Relaxed structures: P63/mmc PtSb(10-10) on P-62m Pd2Si(10-10)

4 cells of PtSb(10-10) on 4 of Pd2Si(10-10), with [1-21-3] along [0001]; the film is strained by +1.5% and −3.1% in the plane and +0.9% along its normal. The learned potential PET-MAD placed the film on the substrate, for up to three pairs of terminations. DFT then relaxed up to 6 Å on each side of the interface, with the rest of the substrate held and the rest of the film rigid, and the same atoms of each slab alone.

The interface (72 Pd, 32 Pt, 32 Sb and 36 Si atoms), relaxed in r2SCAN+rVV10:
172
Lattice="-6.9835 0 0 -3.4917 -12.9312 0 0 0 43.2" pbc="T T F"
Pd -8.729 -11.217 6.677
Pd -5.238 -11.217 6.677
Si -6.982 -9.581 6.739
Si -3.49 -9.581 6.739
Pd -5.238 -4.751 6.677
Pd -1.746 -4.751 6.677
Si -6.982 -3.115 6.739
Si -3.49 -3.115 6.739
Pd -6.982 -7.028 7.001
Pd -3.49 -7.028 7.001
Pd -6.982 -0.562 7.001
Pd -3.49 -0.562 7.001
Pd -8.729 -8.803 8.178
Pd -5.237 -8.803 8.178
Pd -5.238 -2.337 8.178
Pd -1.746 -2.337 8.178
Si -8.727 -12.842 8.512
Si -5.236 -12.842 8.512
Si -5.236 -6.376 8.512
Si -1.744 -6.376 8.512
Pd -6.984 -10.915 8.926
Pd -3.492 -10.915 8.926
Pd -6.984 -4.45 8.926
Pd -3.492 -4.45 8.926
Pd -6.983 -7.773 10.107
Pd -3.491 -7.773 10.107
Pd -6.983 -1.307 10.107
Pd -3.491 -1.307 10.107
Si -8.726 -9.694 10.426
Si -5.234 -9.694 10.426
Si -5.234 -3.229 10.426
Si -1.742 -3.229 10.426
Pd -8.73 -12.088 10.782
Pd -5.238 -12.088 10.782
Pd -5.238 -5.623 10.782
Pd -1.746 -5.623 10.782
Pd -6.983 -10.387 12.273
Pd -3.492 -10.387 12.273
Pd -8.729 -8.178 12.273
Pd -5.238 -8.178 12.273
Si -6.983 -6.466 12.273
Si -3.492 -6.466 12.273
Pd -6.983 -3.922 12.273
Pd -3.492 -3.922 12.273
Pd -5.238 -1.712 12.273
Pd -1.746 -1.712 12.273
Si -3.492 0 12.273
Si 0 0 12.273
Pd -8.729 -12.075 13.756
Pd -5.238 -12.075 13.756
Pd -5.238 -5.609 13.756
Pd -1.746 -5.609 13.756
Si -8.729 -9.698 14.139
Si -5.238 -9.698 14.139
Si -5.238 -3.233 14.139
Si -1.746 -3.233 14.139
Pd -6.983 -7.737 14.476
Pd -3.492 -7.737 14.476
Pd -6.983 -1.272 14.476
Pd -3.492 -1.272 14.476
Pd -6.983 -10.97 15.669
Pd -3.492 -10.97 15.669
Pd -6.983 -4.505 15.669
Pd -3.492 -4.505 15.669
Si -5.238 -6.466 16.005
Si -1.746 -6.466 16.005
Si -5.238 0 16.005
Si -1.746 0 16.005
Pd -8.729 -8.842 16.389
Pd -5.238 -8.842 16.389
Pd -5.238 -2.377 16.389
Pd -1.746 -2.377 16.389
Si -6.978 -9.724 17.841
Pd -6.986 -7.16 17.783
Pd -3.49 -7.13 17.848
Si -3.458 -3.299 17.835
Pd -3.458 -0.689 17.822
Pd -8.715 -11.423 17.861
Pd -5.243 -11.406 17.865
Si -3.49 -9.658 17.853
Pd -5.316 -4.938 17.852
Pd -1.674 -4.925 17.851
Si -7.02 -3.183 17.963
Pd -7.019 -0.712 17.987
Pd -8.646 -8.853 19.331
Pd -5.129 -2.421 19.274
Pd -5.309 -8.805 19.357
Pd -1.875 -2.425 19.503
Si -8.727 -12.915 19.742
Si -8.604 -6.407 19.709
Si -1.771 -0.058 19.704
Si -5.36 -6.435 19.811
Pd -3.504 -4.827 19.917
Pd -3.489 -10.917 19.966
Pd -6.975 -11.064 20.134
Pd -7.007 -4.555 20.175
Pd -3.368 -7.479 21.009
Pd -6.787 -1.419 21.202
Pd -7.13 -7.527 21.272
Si -5.085 -9.928 21.412
Si -5.031 -3.425 21.397
Pd -3.8 -1.257 21.447
Si -8.841 -9.561 21.608
Pd -5.001 -12.273 21.951
Pd -9.026 -11.891 21.99
Pd -5.234 -5.634 22.177
Pd -2.814 -3.864 22.362
Si -1.727 -1.819 22.496
Sb -7.908 -5.552 23.097
Sb -4.666 -8.149 23.305
Pt -8.955 -8.103 23.438
Sb -6.967 -11.409 23.491
Sb -5.803 -1.931 23.607
Pt -3.196 -0.99 24.316
Pt -3.477 -5.881 24.428
Pt -4.45 -10.803 24.547
Pt -1.284 -2.938 24.629
Pt -6.711 -9.046 24.747
Pt -5.922 -4.446 24.703
Pt -9.153 -12.473 24.799
Sb -9.111 -9.875 25.584
Sb -3.613 -3.554 25.766
Sb -1.049 -0.289 25.799
Sb -6.261 -6.74 25.927
Sb -2.782 -6.706 26.84
Sb -5.444 -9.966 26.964
Sb -7.133 -3.547 26.999
Sb -4.481 -0.267 27.025
Pt -2.982 -9.201 28.02
Pt -4.733 -2.691 28.149
Pt -5.584 -12.37 28.189
Pt -5.078 -7.488 28.213
Pt -7.426 -5.984 28.196
Pt -2.605 -4.355 28.224
Pt -6.928 -1.109 28.23
Pt -7.82 -10.815 28.311
Sb -3.202 -11.593 29.415
Sb -7.566 -8.36 29.415
Sb -4.947 -5.127 29.415
Sb -2.329 -1.894 29.415
Sb -6.692 -11.592 30.607
Sb -4.074 -8.359 30.607
Sb -1.455 -5.127 30.607
Sb -5.819 -1.894 30.607
Pt -9.092 -12.405 31.813
Pt -4.291 -10.78 31.815
Pt -6.473 -9.172 31.813
Pt -8.656 -7.547 31.815
Pt -3.854 -5.939 31.813
Pt -6.037 -4.314 31.815
Pt -1.235 -2.707 31.813
Pt -3.418 -1.082 31.815
Sb -8.874 -9.978 33.001
Sb -6.255 -6.745 33.001
Sb -3.637 -3.512 33.001
Sb -1.018 -0.28 33.001
Sb -5.379 -9.978 34.266
Sb -2.76 -6.745 34.266
Sb -7.125 -3.512 34.266
Sb -4.506 -0.28 34.266
Pt -5.607 -12.429 35.341
Pt -7.767 -10.764 35.338
Pt -2.989 -9.196 35.341
Pt -5.148 -7.531 35.338
Pt -7.353 -5.963 35.341
Pt -2.529 -4.298 35.338
Pt -4.735 -2.73 35.341
Pt -6.894 -1.066 35.338
Sb -3.196 -11.598 36.571
Sb -7.561 -8.365 36.571
Sb -4.942 -5.132 36.571
Sb -2.323 -1.899 36.571

The strained slab of P63/mmc PtSb(10-10) alone (32 Pt and 32 Sb atoms), relaxed in r2SCAN+rVV10:
64
Lattice="-6.9835 0 0 -3.4917 -12.9312 0 0 0 26.88" pbc="T T F"
Sb -6.687 -11.587 6.895
Sb -4.068 -8.355 6.895
Sb -1.449 -5.122 6.895
Sb -5.814 -1.889 6.895
Pt -9.104 -12.426 8.116
Pt -4.269 -10.748 8.116
Pt -6.486 -9.193 8.116
Pt -8.634 -7.516 8.116
Pt -3.867 -5.96 8.116
Pt -6.015 -4.283 8.116
Pt -1.248 -2.728 8.116
Pt -3.396 -1.05 8.116
Sb -8.87 -9.971 9.153
Sb -6.251 -6.738 9.153
Sb -3.632 -3.505 9.153
Sb -1.013 -0.272 9.153
Sb -5.378 -9.97 10.455
Sb -2.759 -6.737 10.455
Sb -7.124 -3.505 10.455
Sb -4.505 -0.272 10.455
Pt -5.596 -12.402 11.633
Pt -7.78 -10.77 11.632
Pt -2.978 -9.169 11.633
Pt -5.161 -7.537 11.632
Pt -7.342 -5.936 11.633
Pt -2.542 -4.304 11.632
Pt -4.723 -2.703 11.633
Pt -6.907 -1.072 11.632
Sb -3.197 -11.585 12.843
Sb -7.562 -8.353 12.843
Sb -4.943 -5.12 12.843
Sb -2.324 -1.887 12.843
Sb -6.688 -11.585 14.035
Sb -4.069 -8.352 14.035
Sb -1.45 -5.119 14.035
Sb -5.815 -1.886 14.035
Pt -9.087 -12.397 15.241
Pt -4.287 -10.773 15.244
Pt -6.468 -9.165 15.241
Pt -8.651 -7.54 15.244
Pt -3.85 -5.932 15.241
Pt -6.032 -4.307 15.244
Pt -1.231 -2.699 15.241
Pt -3.414 -1.074 15.244
Sb -8.87 -9.97 16.43
Sb -6.251 -6.738 16.43
Sb -3.632 -3.505 16.43
Sb -1.014 -0.272 16.43
Sb -5.375 -9.971 17.694
Sb -2.756 -6.738 17.694
Sb -7.121 -3.505 17.694
Sb -4.502 -0.272 17.694
Pt -5.603 -12.421 18.769
Pt -7.763 -10.757 18.767
Pt -2.984 -9.188 18.769
Pt -5.144 -7.524 18.767
Pt -7.349 -5.956 18.769
Pt -2.525 -4.291 18.767
Pt -4.73 -2.723 18.769
Pt -6.89 -1.058 18.767
Sb -3.192 -11.59 20
Sb -7.556 -8.357 20
Sb -4.938 -5.125 20
Sb -2.319 -1.892 20

The interface (72 Pd, 32 Pt, 32 Sb and 36 Si atoms), relaxed in r2SCAN+rVV10:
172
Lattice="-6.9835 0 0 -3.4917 -12.9312 0 0 0 43.2" pbc="T T F"
Pd -6.987 -8.151 6.566
Pd -3.495 -8.151 6.566
Pd -6.987 -1.686 6.566
Pd -3.495 -1.686 6.566
Si -8.73 -9.762 6.826
Si -5.239 -9.762 6.826
Si -5.239 -3.296 6.826
Si -1.747 -3.296 6.826
Pd -8.732 -12.163 7.041
Pd -5.24 -12.163 7.041
Pd -5.24 -5.698 7.041
Pd -1.748 -5.698 7.041
Pd -6.985 -10.438 8.528
Pd -3.493 -10.438 8.528
Si -6.986 -6.476 8.508
Si -3.494 -6.476 8.508
Pd -6.985 -3.973 8.528
Pd -3.493 -3.973 8.528
Si -3.494 -0.01 8.508
Si -0.002 -0.01 8.508
Pd -8.732 -8.16 8.696
Pd -5.24 -8.16 8.696
Pd -5.24 -1.694 8.696
Pd -1.748 -1.694 8.696
Pd -8.731 -12.073 10.043
Pd -5.239 -12.073 10.043
Pd -5.239 -5.607 10.043
Pd -1.748 -5.607 10.043
Si -8.722 -9.723 10.467
Si -5.23 -9.723 10.467
Si -5.23 -3.257 10.467
Si -1.739 -3.257 10.467
Pd -6.984 -7.684 10.835
Pd -3.492 -7.684 10.835
Pd -6.984 -1.218 10.835
Pd -3.492 -1.218 10.835
Pd -6.983 -10.97 11.959
Pd -3.492 -10.97 11.959
Pd -6.983 -4.505 11.959
Pd -3.492 -4.505 11.959
Si -5.238 -6.466 12.295
Si -1.746 -6.466 12.295
Si -5.238 0 12.295
Si -1.746 0 12.295
Pd -8.729 -8.842 12.679
Pd -5.238 -8.842 12.679
Pd -5.238 -2.377 12.679
Pd -1.746 -2.377 12.679
Pd -8.729 -11.411 14.162
Pd -5.238 -11.411 14.162
Si -6.983 -9.698 14.162
Si -3.492 -9.698 14.162
Pd -6.983 -7.154 14.162
Pd -3.492 -7.154 14.162
Pd -5.238 -4.945 14.162
Pd -1.746 -4.945 14.162
Si -6.983 -3.233 14.162
Si -3.492 -3.233 14.162
Pd -6.983 -0.689 14.162
Pd -3.492 -0.689 14.162
Pd -8.729 -8.842 15.645
Pd -5.238 -8.842 15.645
Pd -5.238 -2.377 15.645
Pd -1.746 -2.377 15.645
Si -5.238 -6.466 16.028
Si -1.746 -6.466 16.028
Si -5.238 0 16.028
Si -1.746 0 16.028
Pd -6.983 -10.97 16.365
Pd -3.492 -10.97 16.365
Pd -6.983 -4.505 16.365
Pd -3.492 -4.505 16.365
Pd -6.99 -1.141 17.443
Pd -6.989 -7.682 17.52
Pd -3.491 -7.691 17.508
Pd -3.472 -1.172 17.49
Si -5.232 -9.708 17.845
Si -5.255 -3.256 17.83
Si -1.729 -3.249 17.835
Si -8.758 -9.709 17.853
Pd -8.759 -12.049 18.319
Pd -5.2 -12.03 18.334
Pd -5.225 -5.611 18.293
Pd -1.762 -5.632 18.29
Pd -5.287 -1.675 19.6
Pd -8.756 -8.197 19.694
Pd -5.23 -8.177 19.655
Pd -7.021 -3.98 19.69
Pd -3.436 -3.935 19.727
Pd -1.66 -1.684 19.651
Si -3.472 -0.058 19.743
Pd -7.023 -10.434 19.779
Si -6.988 -6.508 19.799
Si -3.503 -6.47 19.814
Si -3.491 -12.9 19.932
Pd -3.457 -10.451 19.956
Si -5.252 -3.351 21.236
Pd -5.266 -5.719 21.303
Pd -1.743 -5.642 21.267
Pd -8.594 -12.215 21.375
Pd -5.355 -12.208 21.396
Si -5.329 -9.792 21.365
Si -1.648 -3.245 21.524
Si -8.678 -9.823 21.581
Pd -3.479 -1.764 21.749
Pd -6.995 -8.044 21.879
Pd -3.53 -7.947 21.865
Pd -6.951 -1.515 21.937
Sb -7.088 -12.811 23.602
Sb -8.616 -6.571 23.682
Sb -5.858 -3.42 23.689
Sb -4.581 -9.719 23.795
Pt -8.935 -9.271 23.798
Pt -1.502 -3.837 23.75
Pt -4.675 -12.198 24.745
Pt -3.614 -2.434 24.75
Pt -5.944 -0.875 24.715
Pt -3.962 -7.318 24.784
Pt -6.359 -5.747 24.855
Pt -6.895 -10.48 25.002
Sb -9.249 -11.366 25.849
Sb -1.282 -1.739 25.803
Sb -3.898 -4.884 25.896
Sb -6.402 -8.105 26.026
Sb -2.983 -8.128 27.111
Sb -7.406 -4.907 27.122
Sb -4.76 -1.659 27.085
Sb -5.643 -11.408 27.184
Pt -7.166 -2.446 28.231
Pt -8.048 -12.197 28.348
Pt -3.228 -10.584 28.26
Pt -2.807 -5.692 28.31
Pt -5.051 -4.139 28.319
Pt -5.345 -8.906 28.377
Pt -7.596 -7.323 28.378
Pt -2.375 -0.879 28.354
Sb -7.812 -9.758 29.546
Sb -5.194 -6.525 29.546
Sb -2.575 -3.292 29.546
Sb -6.939 -0.059 29.546
Sb -4.32 -9.757 30.738
Sb -8.684 -6.524 30.738
Sb -6.066 -3.292 30.738
Sb -3.447 -0.059 30.738
Pt -4.537 -12.178 31.947
Pt -6.719 -10.57 31.944
Pt -8.902 -8.945 31.947
Pt -4.1 -7.337 31.944
Pt -6.283 -5.712 31.947
Pt -1.481 -4.104 31.944
Pt -3.664 -2.479 31.947
Pt -5.846 -0.872 31.944
Sb -9.12 -11.376 33.133
Sb -6.502 -8.143 33.133
Sb -3.883 -4.91 33.133
Sb -1.264 -1.677 33.133
Sb -5.625 -11.376 34.397
Sb -3.006 -8.143 34.397
Sb -7.371 -4.91 34.397
Sb -4.752 -1.677 34.397
Pt -8.013 -12.162 35.47
Pt -3.235 -10.594 35.472
Pt -5.394 -8.929 35.47
Pt -7.599 -7.361 35.472
Pt -2.775 -5.696 35.47
Pt -4.981 -4.128 35.472
Pt -7.14 -2.464 35.47
Pt -2.362 -0.895 35.472
Sb -7.807 -9.763 36.703
Sb -5.188 -6.53 36.703
Sb -2.569 -3.297 36.703
Sb -6.934 -0.064 36.703

The interface (72 Pd, 32 Pt, 32 Sb and 36 Si atoms), relaxed in r2SCAN+rVV10:
172
Lattice="-6.9835 0 0 -3.4917 -12.9312 0 0 0 44.8" pbc="T T F"
Pd -8.734 -8.858 7.288
Pd -5.242 -8.858 7.288
Pd -5.242 -2.393 7.288
Pd -1.75 -2.393 7.288
Si -8.729 -6.483 7.707
Si -5.237 -6.483 7.707
Si -5.237 -0.017 7.707
Si -1.745 -0.017 7.707
Pd -6.984 -11.137 7.956
Pd -3.492 -11.137 7.956
Pd -6.984 -4.671 7.956
Pd -3.492 -4.671 7.956
Pd -6.984 -7.653 9.122
Pd -3.493 -7.653 9.122
Pd -6.984 -1.187 9.122
Pd -3.493 -1.187 9.122
Si -8.723 -9.686 9.424
Si -5.232 -9.686 9.424
Si -5.232 -3.221 9.424
Si -1.74 -3.221 9.424
Pd -8.73 -12.031 9.941
Pd -5.239 -12.031 9.941
Pd -5.239 -5.565 9.941
Pd -1.747 -5.565 9.941
Pd -8.729 -8.18 11.31
Pd -5.237 -8.18 11.31
Pd -5.237 -1.714 11.31
Pd -1.746 -1.714 11.31
Pd -6.984 -10.35 11.393
Pd -3.492 -10.35 11.393
Si -6.984 -6.472 11.369
Si -3.492 -6.472 11.369
Pd -6.984 -3.885 11.393
Pd -3.492 -3.885 11.393
Si -6.984 -0.007 11.369
Si -3.492 -0.007 11.369
Pd -8.729 -12.075 12.818
Pd -5.238 -12.075 12.818
Pd -5.238 -5.609 12.818
Pd -1.746 -5.609 12.818
Si -8.729 -9.698 13.201
Si -5.238 -9.698 13.201
Si -5.238 -3.233 13.201
Si -1.746 -3.233 13.201
Pd -6.983 -7.737 13.538
Pd -3.492 -7.737 13.538
Pd -6.983 -1.272 13.538
Pd -3.492 -1.272 13.538
Pd -6.983 -10.97 14.731
Pd -3.492 -10.97 14.731
Pd -6.983 -4.505 14.731
Pd -3.492 -4.505 14.731
Si -5.238 -6.466 15.068
Si -1.746 -6.466 15.068
Si -5.238 0 15.068
Si -1.746 0 15.068
Pd -8.729 -8.842 15.451
Pd -5.238 -8.842 15.451
Pd -5.238 -2.377 15.451
Pd -1.746 -2.377 15.451
Pd -8.729 -11.411 16.934
Pd -5.238 -11.411 16.934
Si -6.983 -9.698 16.934
Si -3.492 -9.698 16.934
Pd -6.983 -7.154 16.934
Pd -3.492 -7.154 16.934
Pd -5.238 -4.945 16.934
Pd -1.746 -4.945 16.934
Si -6.983 -3.233 16.934
Si -3.492 -3.233 16.934
Pd -6.983 -0.689 16.934
Pd -3.492 -0.689 16.934
Pd -8.715 -8.85 18.439
Pd -5.262 -8.84 18.432
Pd -5.239 -2.372 18.43
Pd -1.741 -2.38 18.444
Si -8.796 -12.914 18.792
Si -5.173 -12.928 18.776
Si -8.718 -6.481 18.768
Si -5.261 -6.477 18.77
Pd -6.985 -11.027 19.116
Pd -3.495 -10.958 19.091
Pd -6.981 -4.535 19.106
Pd -3.5 -4.524 19.102
Pd -6.963 -1.198 20.339
Pd -3.494 -1.172 20.289
Pd -3.502 -7.812 20.389
Pd -7.016 -7.717 20.369
Si -5.32 -9.557 20.724
Si -5.05 -3.161 20.686
Si -1.932 -3.145 20.713
Si -8.674 -9.559 20.768
Pd -8.798 -11.968 21.043
Pd -5.164 -11.986 21.011
Pd -5.263 -5.589 21.003
Pd -1.752 -5.592 20.999
Pd -6.988 -3.749 22
Si -6.955 -12.759 22.276
Pd -3.536 -10.182 22.325
Si -3.526 -6.382 22.327
Pd -6.961 -10.312 22.395
Pd -3.486 -3.873 22.439
Si -3.504 -12.686 22.572
Pd -5.181 -1.619 22.587
Pd -1.757 -1.555 22.628
Pd -8.63 -8.023 22.709
Pd -5.383 -7.94 22.667
Si -7.003 -6.187 22.652
Sb -5.155 -9.905 24.495
Sb -7.3 -3.159 24.492
Sb -2.78 -6.471 24.724
Pt -6.738 -0.529 24.719
Sb -4.087 -0.187 24.713
Pt -7.168 -5.836 24.994
Pt -4.885 -2.58 25.546
Pt -7.547 -10.613 25.649
Pt -2.762 -8.983 25.62
Pt -5.115 -7.461 25.691
Pt -2.491 -4.074 25.789
Pt -5.316 -12.276 25.885
Sb -9.941 -11.43 26.724
Sb -4.946 -4.953 26.745
Sb -7.442 -8.17 26.776
Sb -2.281 -1.726 26.954
Sb -3.96 -8.224 28.009
Sb -1.347 -4.963 28.023
Sb -5.74 -1.763 27.959
Sb -6.572 -11.412 28.088
Pt -8.998 -12.223 29.122
Pt -8.55 -7.405 29.186
Pt -3.716 -5.753 29.208
Pt -5.926 -4.182 29.195
Pt -4.175 -10.616 29.262
Pt -6.367 -9.007 29.257
Pt -1.112 -2.536 29.277
Pt -3.406 -0.987 29.271
Sb -8.771 -9.824 30.447
Sb -6.152 -6.592 30.447
Sb -3.533 -3.359 30.447
Sb -0.914 -0.126 30.447
Sb -5.278 -9.824 31.639
Sb -2.659 -6.591 31.639
Sb -7.024 -3.358 31.639
Sb -4.405 -0.125 31.639
Pt -5.495 -12.244 32.847
Pt -7.677 -10.636 32.845
Pt -2.877 -9.011 32.847
Pt -5.059 -7.404 32.845
Pt -7.241 -5.779 32.847
Pt -2.44 -4.171 32.845
Pt -4.622 -2.546 32.847
Pt -6.804 -0.938 32.845
Sb -3.095 -11.442 34.033
Sb -7.46 -8.209 34.033
Sb -4.841 -4.977 34.033
Sb -2.222 -1.744 34.033
Sb -6.583 -11.442 35.298
Sb -3.965 -8.21 35.298
Sb -1.346 -4.977 35.298
Sb -5.711 -1.744 35.298
Pt -8.971 -12.228 36.37
Pt -4.193 -10.66 36.373
Pt -6.353 -8.996 36.37
Pt -8.558 -7.427 36.373
Pt -3.734 -5.763 36.37
Pt -5.939 -4.194 36.373
Pt -1.115 -2.53 36.37
Pt -3.32 -0.962 36.373
Sb -8.765 -9.829 37.603
Sb -6.146 -6.596 37.603
Sb -3.528 -3.364 37.603
Sb -0.909 -0.131 37.603
